Relaxed structures: Al0.25Ga0.75As0.875Sb0.125/In0.3125Al0.6875As on GaAs(001)

Each layer is strained to the substrate's lattice, and an alloy is one quasirandom cell.

A superlattice of the two layers (Al21As45Ga18In9Sb3), relaxed in r2SCAN:
96
Lattice="7.9917 0 0 0 7.9917 0 0 0 35.1212" pbc="T T T"
Al 0.019 0.012 0.702
Ga 0.038 3.982 0.726
Ga 3.961 4.012 0.781
Ga 3.969 7.98 0.787
As 6.021 0.03 2.134
As 6.017 3.978 2.103
As 1.962 0.007 2.191
As 1.976 3.999 2.208
Al 6.096 5.979 3.477
Ga 1.993 1.998 3.633
Ga 5.997 2.029 3.578
Ga 1.905 6.004 3.589
As 4.018 2.027 5.034
As 7.966 2.02 5.032
Sb 4.029 5.979 5.036
As 7.949 5.967 5.041
Al 7.886 0.002 6.399
Ga 4.099 0.097 6.498
Al 7.981 3.988 6.499
Ga 3.995 3.917 6.586
Sb 1.981 0.011 7.946
As 6.022 0.018 7.963
As 1.973 3.976 7.963
As 6.01 3.981 7.962
Ga 6.008 2.003 9.391
Ga 5.995 5.991 9.375
Ga 1.985 2.076 9.47
Ga 1.999 5.907 9.451
As 4.017 2.016 10.821
As 7.971 2.006 10.835
As 4.017 5.978 10.828
As 7.973 5.986 10.842
Ga 3.999 0.007 12.224
Al 7.984 0.02 12.243
Ga 7.96 3.977 12.241
Ga 4.025 3.993 12.251
As 2.004 0.034 13.638
As 1.99 3.979 13.611
As 5.985 0.03 13.665
As 6 3.987 13.683
Ga 1.948 5.991 14.982
Al 6.06 6.006 15.041
Ga 2.021 2.022 15.092
Ga 5.971 2.011 15.13
As 0.029 5.999 16.44
As 0.015 1.997 16.473
As 3.98 2.091 16.581
Sb 3.969 5.911 16.568
In 0.033 4.007 18.097
In 0.043 7.981 18.099
In 3.952 0.076 18.207
Al 3.956 3.911 18.209
As 5.922 4.063 19.617
As 6.026 7.912 19.711
As 2.06 3.966 19.751
As 1.962 0.014 19.851
Al 5.984 5.967 21.128
Al 1.985 2.01 21.231
In 6.013 2.015 21.202
Al 2.007 5.968 21.183
As 4.022 5.985 22.583
As 7.966 5.971 22.577
As 3.91 1.995 22.716
As 0.092 2.002 22.75
Al 4.005 7.951 24.049
Al 4.006 4.026 24.051
Al 7.981 4.033 24.074
Al 7.981 7.939 24.07
As 2.005 4.108 25.421
As 2.013 7.875 25.439
As 5.986 3.996 25.498
As 5.975 7.985 25.514
In 2.022 2.007 26.934
Al 5.973 2.007 26.941
Al 2.02 5.979 26.939
Al 5.974 5.978 26.937
As 0.011 5.99 28.285
As 7.895 1.992 28.403
As 3.987 5.894 28.375
As 4.097 2.094 28.495
In 0.008 4.032 29.977
Al 3.997 4.036 29.959
In 0.009 7.947 29.974
In 3.996 7.951 29.959
As 2.108 4.007 31.522
As 5.89 4.127 31.471
As 5.993 7.869 31.575
As 2.01 7.989 31.62
Al 2.031 2.023 32.967
In 5.963 2.029 32.983
Al 2.017 5.977 32.992
Al 5.977 5.968 33.044
As 0.108 2.013 34.436
As 0.017 5.977 34.418
As 3.89 2.002 34.528
As 3.98 5.993 34.462
